Relaxed surfaces of PrCaSi3 (P21/m)

Miller indices refer to the conventional cell with roughly a = 4.5 Å, b = 3.9 Å, c = 12.6 Å, beta = 100.3°. A slab's termination, or an adsorbate's site, needn't be the most stable one. Unless it was free, the lattice is the bulk crystal's, which may come from another functional.

A (001) slab (2 Ca, 2 Pr and 6 Si atoms), relaxed in r2SCAN:
10
Lattice="3.9339 0 0 0 4.5973 0 0 0 25.5248" pbc="T T F"
Pr 2.95 0.029 7.835
Si 0.983 2.282 8.461
Si 2.95 2.418 9.856
Ca 0.983 4.565 11.033
Si 2.95 1.924 12.2
Si 0.983 2.673 13.325
Ca 2.95 0.032 14.492
Si 0.983 2.179 15.669
Si 2.95 2.315 17.063
Pr 0.983 4.569 17.69
